Relaxed structures from a DFT study of CH adsorbed on Ir(111)

They can include metastable forms and reference structures, such as a clean host or a free molecule. Learned potentials proposed many of the starting structures, and made any amorphous part.

A slab (CHIr96), relaxed in rev-vdW-DF2 with the first 64 atoms held:
98
Lattice="10.9144 0 0 -5.4572 9.4522 0 0 0 27.5" pbc="T T F"
Ir 1.364 0.788 6
Ir 4.093 0.788 6
Ir 6.822 0.788 6
Ir 9.55 0.788 6
Ir 0 3.151 6
Ir 2.729 3.151 6
Ir 5.457 3.151 6
Ir 8.186 3.151 6
Ir -1.364 5.514 6
Ir 1.364 5.514 6
Ir 4.093 5.514 6
Ir 6.822 5.514 6
Ir -2.729 7.877 6
Ir 0 7.877 6
Ir 2.729 7.877 6
Ir 5.457 7.877 6
Ir 0 0 8.228
Ir 2.729 0 8.228
Ir 5.457 0 8.228
Ir 8.186 0 8.228
Ir -1.364 2.363 8.228
Ir 1.364 2.363 8.228
Ir 4.093 2.363 8.228
Ir 6.822 2.363 8.228
Ir -2.729 4.726 8.228
Ir 0 4.726 8.228
Ir 2.729 4.726 8.228
Ir 5.457 4.726 8.228
Ir -4.093 7.089 8.228
Ir -1.364 7.089 8.228
Ir 1.364 7.089 8.228
Ir 4.093 7.089 8.228
Ir 0 1.575 10.456
Ir 2.729 1.575 10.456
Ir 5.457 1.575 10.456
Ir 8.186 1.575 10.456
Ir -1.364 3.938 10.456
Ir 1.364 3.938 10.456
Ir 4.093 3.938 10.456
Ir 6.822 3.938 10.456
Ir -2.729 6.301 10.456
Ir 0 6.301 10.456
Ir 2.729 6.301 10.456
Ir 5.457 6.301 10.456
Ir -4.093 8.665 10.456
Ir -1.364 8.665 10.456
Ir 1.364 8.665 10.456
Ir 4.093 8.665 10.456
Ir 1.364 0.788 12.684
Ir 4.093 0.788 12.684
Ir 6.822 0.788 12.684
Ir 9.55 0.788 12.684
Ir 0 3.151 12.684
Ir 2.729 3.151 12.684
Ir 5.457 3.151 12.684
Ir 8.186 3.151 12.684
Ir -1.364 5.514 12.684
Ir 1.364 5.514 12.684
Ir 4.093 5.514 12.684
Ir 6.822 5.514 12.684
Ir -2.729 7.877 12.684
Ir 0 7.877 12.684
Ir 2.729 7.877 12.684
Ir 5.457 7.877 12.684
Ir -0.001 0.005 14.901
Ir 8.204 0.006 14.91
Ir -1.363 2.362 14.883
Ir 1.359 2.361 14.901
Ir 4.096 2.358 14.907
Ir 6.834 2.367 14.901
Ir 0.004 4.708 14.91
Ir 2.73 4.723 14.895
Ir 5.46 4.724 14.897
Ir 8.189 4.714 14.901
Ir -4.087 7.089 14.907
Ir -1.359 7.083 14.896
Ir 1.365 7.089 14.901
Ir 4.096 7.09 14.895
Ir -2.724 9.449 14.896
Ir 0.008 9.451 14.896
Ir 2.743 1.564 17.087
Ir 5.474 1.561 17.083
Ir 1.415 3.949 17.079
Ir 4.104 3.932 17.083
Ir 6.793 3.955 17.078
Ir -2.708 6.294 17.083
Ir 0.01 6.295 17.085
Ir 2.738 6.296 17.081
Ir 5.468 6.295 17.083
Ir 4.109 8.615 17.079
Ir -4.076 8.658 17.087
Ir -1.349 8.656 17.08
Ir 1.375 8.659 17.085
Ir 0.072 1.534 17.166
Ir 8.15 1.545 17.164
Ir -1.356 3.985 17.165
C -1.338 2.348 18.345
H -1.336 2.347 19.445

A slab (CHIr96), relaxed in rev-vdW-DF2 with the first 64 atoms held:
98
Lattice="10.9144 0 0 -5.4572 9.4522 0 0 0 27.5" pbc="T T F"
Ir 1.364 0.788 6
Ir 4.093 0.788 6
Ir 6.822 0.788 6
Ir 9.55 0.788 6
Ir 0 3.151 6
Ir 2.729 3.151 6
Ir 5.457 3.151 6
Ir 8.186 3.151 6
Ir -1.364 5.514 6
Ir 1.364 5.514 6
Ir 4.093 5.514 6
Ir 6.822 5.514 6
Ir -2.729 7.877 6
Ir 0 7.877 6
Ir 2.729 7.877 6
Ir 5.457 7.877 6
Ir 0 0 8.228
Ir 2.729 0 8.228
Ir 5.457 0 8.228
Ir 8.186 0 8.228
Ir -1.364 2.363 8.228
Ir 1.364 2.363 8.228
Ir 4.093 2.363 8.228
Ir 6.822 2.363 8.228
Ir -2.729 4.726 8.228
Ir 0 4.726 8.228
Ir 2.729 4.726 8.228
Ir 5.457 4.726 8.228
Ir -4.093 7.089 8.228
Ir -1.364 7.089 8.228
Ir 1.364 7.089 8.228
Ir 4.093 7.089 8.228
Ir 0 1.575 10.456
Ir 2.729 1.575 10.456
Ir 5.457 1.575 10.456
Ir 8.186 1.575 10.456
Ir -1.364 3.938 10.456
Ir 1.364 3.938 10.456
Ir 4.093 3.938 10.456
Ir 6.822 3.938 10.456
Ir -2.729 6.301 10.456
Ir 0 6.301 10.456
Ir 2.729 6.301 10.456
Ir 5.457 6.301 10.456
Ir -4.093 8.665 10.456
Ir -1.364 8.665 10.456
Ir 1.364 8.665 10.456
Ir 4.093 8.665 10.456
Ir 1.364 0.788 12.684
Ir 4.093 0.788 12.684
Ir 6.822 0.788 12.684
Ir 9.55 0.788 12.684
Ir 0 3.151 12.684
Ir 2.729 3.151 12.684
Ir 5.457 3.151 12.684
Ir 8.186 3.151 12.684
Ir -1.364 5.514 12.684
Ir 1.364 5.514 12.684
Ir 4.093 5.514 12.684
Ir 6.822 5.514 12.684
Ir -2.729 7.877 12.684
Ir 0 7.877 12.684
Ir 2.729 7.877 12.684
Ir 5.457 7.877 12.684
Ir 5.459 -0.001 14.904
Ir 8.18 0.003 14.88
Ir 1.369 2.353 14.904
Ir 4.097 2.361 14.904
Ir 6.823 2.361 14.904
Ir 9.553 2.354 14.903
Ir 0.003 4.724 14.892
Ir 2.739 4.727 14.904
Ir 5.462 4.721 14.881
Ir 8.184 4.725 14.902
Ir -1.365 7.091 14.902
Ir 1.374 7.091 14.903
Ir 4.106 7.093 14.911
Ir 6.819 7.091 14.912
Ir 5.461 9.439 14.911
Ir -2.722 9.451 14.881
Ir 0.007 1.614 17.086
Ir 2.735 1.554 17.078
Ir 5.466 1.57 17.083
Ir 8.202 1.556 17.077
Ir -1.353 3.929 17.079
Ir 1.384 3.927 17.082
Ir 4.115 3.944 17.078
Ir 6.823 3.943 17.077
Ir -2.674 6.27 17.091
Ir 0.013 6.296 17.079
Ir 2.698 6.276 17.085
Ir -1.367 8.661 17.077
Ir 1.389 8.66 17.077
Ir 5.475 6.277 17.193
Ir -4.063 8.661 17.192
Ir 4.085 8.669 17.199
C 5.463 7.874 18.432
H 5.464 7.872 19.53
